Relaxed structures from a DFT study of these cases:
- bulk wurtzite AlN; stress-free
- bulk tetragonal MoSi2; stress-free
- a shorted capacitor of wurtzite AlN (0001) between MoSi2(110) electrodes; 8 cation planes thick, tetragonal MoSi2 strained to fit the film, abrupt single-domain model

They can include metastable forms, forms that only their symmetry keeps from distorting, and reference structures, such as a clean host or a free molecule. Many lattices were held, and may come from another functional. Learned potentials proposed many of the starting structures, and made any amorphous part.

A periodic stack of film and electrode (72 Al, 20 Mo, 72 N and 40 Si atoms), relaxed in r2SCAN+rVV10 with its third lattice vector free:
204
Lattice="9.302 0 0 -4.651 8.0558 0 2.4397 0.1719 31.8156" pbc="T T T"
Al 1.507 8.004 0.009
Al -0.03 5.246 0.099
Al 6.178 5.317 0.141
Al -1.637 8.042 0.093
N 1.546 2.651 1.817
N 3.082 5.341 1.848
N 4.641 2.638 1.878
N 7.736 2.625 1.872
N 1.509 8 1.907
N 4.619 8.023 1.856
N -0.018 5.309 1.97
N 6.165 5.318 1.986
N -1.583 8.021 1.966
Al 3.08 3.542 2.435
Al 7.724 0.844 2.459
Al 1.507 0.876 2.459
Al 4.626 0.857 2.494
Al -0.008 3.503 2.465
Al 6.191 3.509 2.49
Al -1.569 6.223 2.514
Al 1.537 6.213 2.488
Al 4.608 6.245 2.48
N 7.727 0.846 4.37
N 1.517 0.86 4.371
N 4.631 0.854 4.39
N -0.018 3.521 4.375
N 3.079 3.54 4.354
N 6.184 3.527 4.387
N -1.572 6.222 4.405
N 1.536 6.22 4.387
N 4.621 6.23 4.381
Al -0.019 5.317 4.949
Al 1.533 2.642 4.957
Al 4.626 2.645 4.954
Al 7.734 2.631 4.959
Al 3.081 5.324 4.961
Al 6.173 5.326 4.951
Al -1.581 8.019 4.953
Al 1.531 8.011 4.96
Al 4.625 8.018 4.961
N 1.532 2.64 6.861
N 4.626 2.644 6.852
N 7.731 2.635 6.862
N -0.02 5.323 6.851
N 3.082 5.326 6.863
N 6.173 5.327 6.858
N -1.578 8.016 6.859
N 1.531 8.013 6.863
N 4.628 8.013 6.867
Al 7.731 0.849 7.449
Al 1.526 0.851 7.446
Al 4.627 0.854 7.428
Al -0.021 3.537 7.432
Al 3.081 3.536 7.438
Al 6.178 3.534 7.429
Al -1.572 6.22 7.424
Al 1.526 6.22 7.432
Al 4.629 6.224 7.446
N 4.628 0.854 9.326
N -0.023 3.537 9.331
N 3.081 3.534 9.334
N 6.176 3.533 9.327
N -1.571 6.219 9.326
N 1.525 6.22 9.331
N 1.522 0.847 9.36
N 7.733 0.848 9.362
N 4.628 6.227 9.361
Al 4.63 2.639 9.92
Al 1.527 2.65 9.911
Al 7.728 2.652 9.912
Al -0.024 5.326 9.916
Al 3.068 5.321 9.911
Al 6.189 5.319 9.909
Al -1.562 8.005 9.909
Al 1.515 8.008 9.912
Al 4.627 8.012 9.947
N 4.631 2.637 11.819
N 1.528 2.654 11.806
N 7.727 2.657 11.809
N -0.024 5.325 11.812
N 3.064 5.317 11.807
N 6.194 5.313 11.805
N -1.557 8.003 11.806
N 1.509 8.006 11.808
N 4.626 8.012 11.915
Al 1.586 0.88 12.357
Al 4.626 0.852 12.431
Al 7.667 0.884 12.362
Al -0.022 3.544 12.415
Al 3.082 3.531 12.412
Al 6.176 3.532 12.425
Al -1.566 6.216 12.417
Al 1.517 6.218 12.412
Al 4.631 6.154 12.351
N 1.549 0.855 14.267
N 4.622 0.85 14.327
N 7.703 0.86 14.276
N -0.017 3.536 14.307
N 3.08 3.53 14.3
N 6.179 3.531 14.319
N -1.572 6.219 14.309
N 1.524 6.221 14.301
N 4.637 6.194 14.26
Al 4.625 8.009 14.335
Al 1.531 2.635 14.906
Al 7.74 2.642 14.926
Al -0.023 5.326 14.933
Al 3.076 5.323 14.882
Al 6.188 5.323 14.919
Al -1.578 8.001 14.937
Al 1.521 8.001 14.934
Al 4.625 2.643 14.952
N 3.122 5.356 16.736
N 1.532 2.585 16.771
N 7.761 2.629 16.79
N 4.615 2.657 16.85
N -0.019 5.324 16.837
N 6.161 5.355 16.793
N -1.626 7.996 16.812
N 1.53 7.992 16.801
Al 3.024 3.582 17.443
Al 4.614 0.829 17.473
Al 0.025 3.519 17.451
Al 6.212 3.547 17.464
Al -1.58 6.206 17.494
Al 1.572 6.179 17.458
Al 4.626 6.169 17.532
Al 1.577 0.872 17.613
Al 7.566 0.928 17.638
Mo 4.531 8.014 19.552
Si 6.294 1.85 19.69
Si 2.012 6.957 19.893
Si 2.139 1.638 20.007
Si 4.245 3.014 20.005
Si 8.92 3.24 20.006
Mo 1.979 4.279 19.997
Si 4.303 5.523 19.995
Si -0.343 5.783 20.019
Si 6.777 6.981 19.964
Mo 4.333 0.307 20.102
Mo 6.718 4.371 20.075
N 8.706 1.612 20.691
Si 7.781 1.014 22.116
Mo 3.199 6.386 22.12
Si 3.199 0.992 22.226
Mo 0.9 2.342 22.183
Mo 5.528 2.346 22.192
Si 3.153 3.685 22.202
Si 0.854 5.038 22.208
Si 5.515 5.015 22.205
Mo -1.472 6.379 22.248
Si 0.883 7.721 22.182
Si 5.543 7.675 22.168
Si 7.8 3.788 22.255
Mo 8.991 0.358 24.349
Mo 4.368 0.329 24.429
Si 2.011 1.71 24.429
Si 6.68 1.686 24.431
Si 4.361 2.999 24.424
Si 8.993 3.028 24.437
Mo 2.013 4.388 24.404
Mo 6.665 4.371 24.434
Si 4.314 5.751 24.425
Si 6.697 7.034 24.445
Si -0.311 5.721 24.512
Si 2.048 7.059 24.477
Si 5.525 7.917 26.522
Mo 5.502 2.344 26.573
Mo 0.876 2.369 26.57
Si 3.099 3.759 26.634
Si 5.452 4.858 26.554
Mo 3.242 6.388 26.633
Si 3.247 0.965 26.652
Mo -1.528 6.396 26.657
Si 7.85 1.048 26.777
Si 7.813 3.67 26.805
Si 0.863 5.079 26.807
Si 0.865 7.691 26.798
Si 5.53 6.4 28.272
Si 4.241 2.937 28.633
Si 2.094 1.752 28.705
Mo 4.321 0.44 28.912
Mo 9.235 0.516 28.852
Mo 6.4 4.205 28.896
Mo 2.08 4.285 28.919
Si 6.812 0.687 29.486
Si 8.862 4.089 29.493
Si 3.417 6.406 29.504
Si 7.667 6.369 29.5
Si 0.844 6.372 29.673
N 5.621 3.753 31.12
N 3.986 1.008 31.197
N 10.08 0.977 31.165
N 2.411 3.72 31.202
N 7.128 6.418 31.247
N 7.012 1.011 31.277
N 8.668 3.725 31.277
N 3.907 6.355 31.261
N 0.871 6.391 31.48
Al 4.013 2.834 31.646
Al 11.697 0.187 31.722
Al 10.212 2.758 31.746
Al 5.532 5.496 31.736
Al 7.074 2.829 31.783
